Relaxed surfaces of Co4MnS8 (C2/m)

Miller indices refer to the conventional cell with roughly a = 10.1 Å, b = 6.7 Å, c = 7.6 Å, beta = 130.5°. A slab's termination, or an adsorbate's site, needn't be the most stable one. Unless it was free, the lattice is the bulk crystal's, which may come from another functional.

A (11-1) slab with O added as an adsorbate (8 Co, 2 Mn, 1 O and 16 S atoms, net moment 6.7 μB), relaxed in RPBE with the first 13 atoms held:
27
Lattice="6.2964 0 0 -1.7584 6.548 0 0 0 22.5428" pbc="T T F"
S 1.769 3.234 5.968
S 0.932 6.419 5.961
S 5.412 0.696 6.434
S 4.598 3.913 6.403
Co 2.763 5.217 6.351
Co 3.509 1.878 6.501
Mn 0.436 4.56 7.423
S 2.607 5.168 8.512
S 3.431 1.85 8.622
Co 5.278 0.664 8.727
Co 4.374 3.824 8.796
S 0.062 2.68 8.99
S -0.83 5.893 9.016
S 5.368 0.665 11.035
S 4.485 3.893 11.041
Co 0.171 2.724 11.263
Co -0.718 5.901 11.3
S 1.116 4.702 11.43
S 1.964 1.396 11.493
Mn 4.089 2.09 12.604
Co 0.989 4.623 13.56
S -0.887 5.858 13.599
Co 1.796 1.337 13.66
S -0.124 2.612 13.661
S 3.538 0.073 14.081
S 2.747 3.319 14.085
O 3.929 0.175 15.53

A (11-1) slab with O added as an adsorbate (8 Co, 2 Mn, 1 O and 16 S atoms, net moment 6.4 μB), relaxed in RPBE with the first 13 atoms held:
27
Lattice="6.2964 0 0 -1.7584 6.548 0 0 0 22.5428" pbc="T T F"
S 1.769 3.234 5.968
S 0.932 6.419 5.961
S 5.412 0.696 6.434
S 4.598 3.913 6.403
Co 2.763 5.217 6.351
Co 3.509 1.878 6.501
Mn 0.436 4.56 7.423
S 2.607 5.168 8.512
S 3.431 1.85 8.622
Co 5.278 0.664 8.727
Co 4.374 3.824 8.796
S 0.062 2.68 8.99
S -0.83 5.893 9.016
S 5.353 0.663 11
S 4.465 3.851 11.047
Co 0.164 2.742 11.265
Co -0.767 5.867 11.323
S 1.105 4.723 11.434
S 1.912 1.349 11.618
Mn 4.101 1.999 12.639
Co 0.887 4.528 13.543
S -0.154 2.603 13.626
S -1.045 5.697 13.598
Co 1.557 1.203 13.77
O 4.465 0.57 13.966
S 2.641 3.186 14.096
S 1.362 6.431 14.474

A (11-1) slab with O added as an adsorbate (8 Co, 2 Mn, 1 O and 16 S atoms, net moment 6.1 μB), relaxed in RPBE with the first 13 atoms held:
27
Lattice="6.2964 0 0 -1.7584 6.548 0 0 0 22.5428" pbc="T T F"
S 1.769 3.234 5.968
S 0.932 6.419 5.961
S 5.412 0.696 6.434
S 4.598 3.913 6.403
Co 2.763 5.217 6.351
Co 3.509 1.878 6.501
Mn 0.436 4.56 7.423
S 2.607 5.168 8.512
S 3.431 1.85 8.622
Co 5.278 0.664 8.727
Co 4.374 3.824 8.796
S 0.062 2.68 8.99
S -0.83 5.893 9.016
S 5.402 0.651 11.009
S 4.481 3.856 11.079
Co 0.177 2.727 11.229
Co -0.734 5.93 11.329
S 2.011 1.426 11.419
S 1.081 4.697 11.516
Mn 4.115 1.86 12.587
Co 1.747 1.179 13.583
S 0 2.578 13.563
S -0.98 5.748 13.598
Co 0.918 4.653 13.662
S 3.643 0.082 14.046
S 3.016 2.563 14.621
O 2.457 4.041 14.562

A (11-1) slab (8 Co, 2 Mn and 16 S atoms, net moment 6.8 μB), relaxed in RPBE with the first 13 atoms held:
26
Lattice="6.2964 0 0 -1.7584 6.548 0 0 0 22.5428" pbc="T T F"
S 1.769 3.234 5.968
S 0.932 6.419 5.961
S 5.412 0.696 6.434
S 4.598 3.913 6.403
Co 2.763 5.217 6.351
Co 3.509 1.878 6.501
Mn 0.436 4.56 7.423
S 2.607 5.168 8.512
S 3.431 1.85 8.622
Co 5.278 0.664 8.727
Co 4.374 3.824 8.796
S 0.062 2.68 8.99
S -0.83 5.893 9.016
S 5.369 0.657 11.026
S 4.475 3.869 11.053
Co 0.163 2.727 11.247
Co -0.741 5.887 11.317
S 1.107 4.702 11.417
S 1.93 1.382 11.534
Mn 4.101 1.99 12.621
Co 1.026 4.675 13.537
S -0.064 2.64 13.645
S -0.876 5.856 13.609
Co 1.77 1.336 13.695
S 3.603 0.133 14.082
S 2.766 3.319 14.073

A (11-1) slab with CO added as an adsorbate (1 C, 8 Co, 2 Mn, 1 O and 16 S atoms, net moment 6.6 μB), relaxed in RPBE with the first 13 atoms held:
28
Lattice="6.2964 0 0 -1.7584 6.548 0 0 0 22.5428" pbc="T T F"
S 1.769 3.234 5.968
S 0.932 6.419 5.961
S 5.412 0.696 6.434
S 4.598 3.913 6.403
Co 2.763 5.217 6.351
Co 3.509 1.878 6.501
Mn 0.436 4.56 7.423
S 2.607 5.168 8.512
S 3.431 1.85 8.622
Co 5.278 0.664 8.727
Co 4.374 3.824 8.796
S 0.062 2.68 8.99
S -0.83 5.893 9.016
S 5.364 0.664 11.025
S 4.472 3.867 11.041
Co 0.134 2.739 11.261
Co -0.758 5.858 11.334
S 1.094 4.696 11.387
S 1.925 1.379 11.651
Mn 4.034 1.958 12.628
Co 1.005 4.668 13.507
S -0.104 2.658 13.591
S -0.911 5.81 13.592
Co 1.703 1.308 13.98
S 3.642 0.082 14.086
S 2.766 3.368 14.08
C 1.508 1.256 15.747
O 1.379 1.221 16.891

A (11-1) slab with H added as an adsorbate (8 Co, 1 H, 2 Mn and 16 S atoms, net moment 7.3 μB), relaxed in RPBE with the first 13 atoms held:
27
Lattice="6.2964 0 0 -1.7584 6.548 0 0 0 22.5428" pbc="T T F"
S 1.769 3.234 5.968
S 0.932 6.419 5.961
S 5.412 0.696 6.434
S 4.598 3.913 6.403
Co 2.763 5.217 6.351
Co 3.509 1.878 6.501
Mn 0.436 4.56 7.423
S 2.607 5.168 8.512
S 3.431 1.85 8.622
Co 5.278 0.664 8.727
Co 4.374 3.824 8.796
S 0.062 2.68 8.99
S -0.83 5.893 9.016
S 5.367 0.632 11.005
S 4.462 3.855 11.045
Co 0.14 2.719 11.273
Co -0.778 5.878 11.305
S 1.047 4.697 11.522
S 1.916 1.376 11.561
Mn 4.104 1.841 12.612
S -0.972 5.911 13.592
Co 1.695 1.356 13.744
S -0.149 2.623 13.695
Co 0.855 4.699 13.676
S 2.733 3.408 14.071
S 3.496 0.134 14.211
H 3.075 3.35 15.385

A (11-1) slab with H added as an adsorbate (8 Co, 1 H, 2 Mn and 16 S atoms, net moment 6.8 μB), relaxed in RPBE with the first 13 atoms held:
27
Lattice="6.2964 0 0 -1.7584 6.548 0 0 0 22.5428" pbc="T T F"
S 1.769 3.234 5.968
S 0.932 6.419 5.961
S 5.412 0.696 6.434
S 4.598 3.913 6.403
Co 2.763 5.217 6.351
Co 3.509 1.878 6.501
Mn 0.436 4.56 7.423
S 2.607 5.168 8.512
S 3.431 1.85 8.622
Co 5.278 0.664 8.727
Co 4.374 3.824 8.796
S 0.062 2.68 8.99
S -0.83 5.893 9.016
S 5.373 0.634 10.982
S 4.436 3.862 11.057
Co 0.117 2.738 11.267
Co -0.745 5.873 11.342
S 1.08 4.694 11.495
S 1.893 1.42 11.592
Mn 4.048 1.843 12.477
S -0.301 2.755 13.623
Co 0.73 4.863 13.606
S -1.082 6.096 13.611
Co 1.632 1.529 13.769
S 3.438 0.287 14.129
H 3.498 4.02 14.366
S 2.241 3.559 14.632

A (11-1) slab (12 Co, 3 Mn and 24 S atoms, net moment 10.5 μB), relaxed in r2SCAN:
39
Lattice="6.2123 0 0 -1.737 6.4521 0 0 0 27.487" pbc="T T F"
S 1.757 3.168 7.196
S 0.915 6.322 7.192
S 4.549 3.85 7.633
Co 2.745 5.14 7.575
S 5.382 0.691 7.657
Co 3.487 1.848 7.722
Mn 0.436 4.483 8.671
S 2.579 5.092 9.712
S 3.377 1.814 9.818
Co 5.234 0.653 9.92
Co 4.329 3.774 10.009
S 0.099 2.644 10.194
S -0.788 5.829 10.216
S 5.282 0.618 12.185
S 4.393 3.828 12.22
Co 0.125 2.666 12.447
Co -0.785 5.795 12.522
S 1.924 1.363 12.768
S 1.073 4.63 12.754
Mn 4.044 1.973 13.743
S -0.047 2.582 14.719
S -0.934 5.768 14.733
Co 1.752 1.28 15.04
Co 0.925 4.603 14.965
S 3.696 0.118 15.266
S 2.807 3.328 15.302
S 1.778 1.302 17.293
S 0.928 4.568 17.271
Co 3.76 0.172 17.478
Co 2.855 3.293 17.567
S 4.711 2.132 17.669
S 3.773 5.305 17.775
Mn -0.296 5.914 18.816
Co 4.602 2.098 19.765
S 2.707 3.255 19.83
S 3.54 0.095 19.854
Co 3.607 5.258 19.912
S 0.12 0.778 20.291
S -0.776 4.076 20.295

A (20-1) slab (24 Co, 6 Mn and 48 S atoms, net moment 21.3 μB), relaxed in r2SCAN:
78
Lattice="6.6818 0 0 -0.0375 11.5949 0 0 0 29.9729" pbc="T T F"
Mn 4.2 10.204 7.385
S 0.889 0.561 8.63
S 4.283 0.57 8.623
S 2.57 3.476 8.621
S 0.939 6.293 8.627
S 4.208 6.289 8.62
S 2.543 9.219 8.639
S 5.923 9.25 8.61
S 5.922 3.456 8.73
Co 2.56 1.534 9.727
Co 5.901 7.256 9.716
Co 0.849 10.289 9.844
Co 5.959 1.474 9.876
Co 0.983 4.445 9.881
Co 4.159 4.432 9.875
Co 2.581 7.198 9.868
Co 4.277 10.227 9.938
S 0.935 2.468 10.964
S 4.241 2.476 10.985
S 5.914 5.397 10.95
S 0.889 8.264 10.954
S 4.245 8.258 10.997
S 2.545 11.171 11
S 5.921 11.178 11.028
S 2.574 5.396 11.071
Mn 2.598 1.512 12.393
Mn 5.935 7.31 12.373
S 4.293 0.581 13.826
S 2.636 3.43 13.822
S 5.943 3.442 13.781
S 0.931 6.378 13.814
S 4.299 6.36 13.846
S 2.584 9.244 13.79
S 5.963 9.237 13.824
S 0.969 0.566 13.857
Co 0.912 4.402 14.871
Co 4.236 10.199 14.88
Co 5.929 1.597 14.99
Co 4.334 4.351 14.983
Co 2.571 7.392 14.982
Co 0.973 10.151 14.991
Co 2.67 1.546 15.102
Co 5.99 7.344 15.093
S 2.612 5.382 16.116
S 5.971 5.367 16.147
S 4.263 8.306 16.149
S 5.927 11.183 16.127
S 0.946 2.518 16.151
S 4.321 2.505 16.192
S 0.96 8.299 16.183
S 2.614 11.165 16.159
Mn 0.984 4.436 17.58
Mn 4.291 10.233 17.6
S 1.007 0.552 18.902
S 4.305 6.365 18.945
S 4.349 0.55 19.023
S 2.647 3.48 19.009
S 6.023 3.472 18.988
S 0.999 6.371 18.973
S 2.655 9.279 19.019
S 5.981 9.285 18.976
Co 5.949 7.316 20.035
Co 2.598 1.502 20.092
Co 6.104 1.516 20.098
Co 4.305 4.474 20.097
Co 2.695 7.253 20.129
Co 0.964 10.344 20.105
Co 1.022 4.414 20.246
Co 4.325 10.287 20.257
S 4.341 2.492 21.243
S 2.693 5.386 21.343
S 5.981 5.378 21.35
S 1.001 8.323 21.334
S 2.605 11.25 21.346
S 1.012 2.472 21.352
S 4.303 8.293 21.363
S 6.018 11.254 21.353
Mn 6.026 7.339 22.588

A (31-2) slab (16 Co, 4 Mn and 32 S atoms, net moment 16.4 μB), relaxed in r2SCAN with the first 18 atoms held:
52
Lattice="6.6818 0 0 -1.7072 10.1804 0 0 0 25.9825" pbc="T T F"
Co 2.346 9.105 10.903
S 5.782 0.394 11.339
S 2.415 0.4 11.385
S 2.392 5.274 11.831
S 5.708 5.28 11.877
Co 0.755 6.749 12.314
Co 4.013 6.761 12.44
S -0.943 8.136 12.849
S 2.362 8.143 12.885
Mn 0.724 0.35 13.098
S 0.683 2.744 13.346
S 4.06 2.737 13.311
Co 2.409 4.119 13.755
Co 5.668 4.131 13.882
S 0.715 5.601 14.318
S 4.03 5.606 14.364
S 5.714 0.3 14.81
S 2.348 0.306 14.856
S 2.404 2.567 7.235
Mn 2.459 0.244 7.29
S 5.819 2.536 7.352
Co 4.125 3.821 7.952
Co 0.753 3.858 8.131
S 5.748 5.249 8.363
S 2.482 5.279 8.367
S 0.742 0.027 8.824
S 4.117 0.024 8.857
Co 5.82 1.545 9.403
Co 2.382 1.563 9.487
S 4.115 2.877 9.893
S 0.739 2.898 10.009
Mn 4.089 5.309 10.113
S 0.735 7.706 10.329
S 4.042 7.707 10.372
Co -0.919 9.087 10.796
Co 4.07 1.732 15.288
Co 0.664 1.74 15.421
S 2.381 3.154 15.832
S 5.685 3.146 15.876
S 2.323 8.017 16.009
Mn 2.333 5.53 16.058
S -1.016 7.951 16.135
Co 0.629 9.298 16.726
Co 4.014 9.299 16.7
S 0.68 0.564 17.324
S 4.041 0.587 17.272
S 0.733 5.664 17.829
S 3.929 5.677 17.848
Co -1.009 7.02 18.023
Co 2.325 7.217 18
S 0.604 8.37 18.803
S 4.054 8.372 18.785
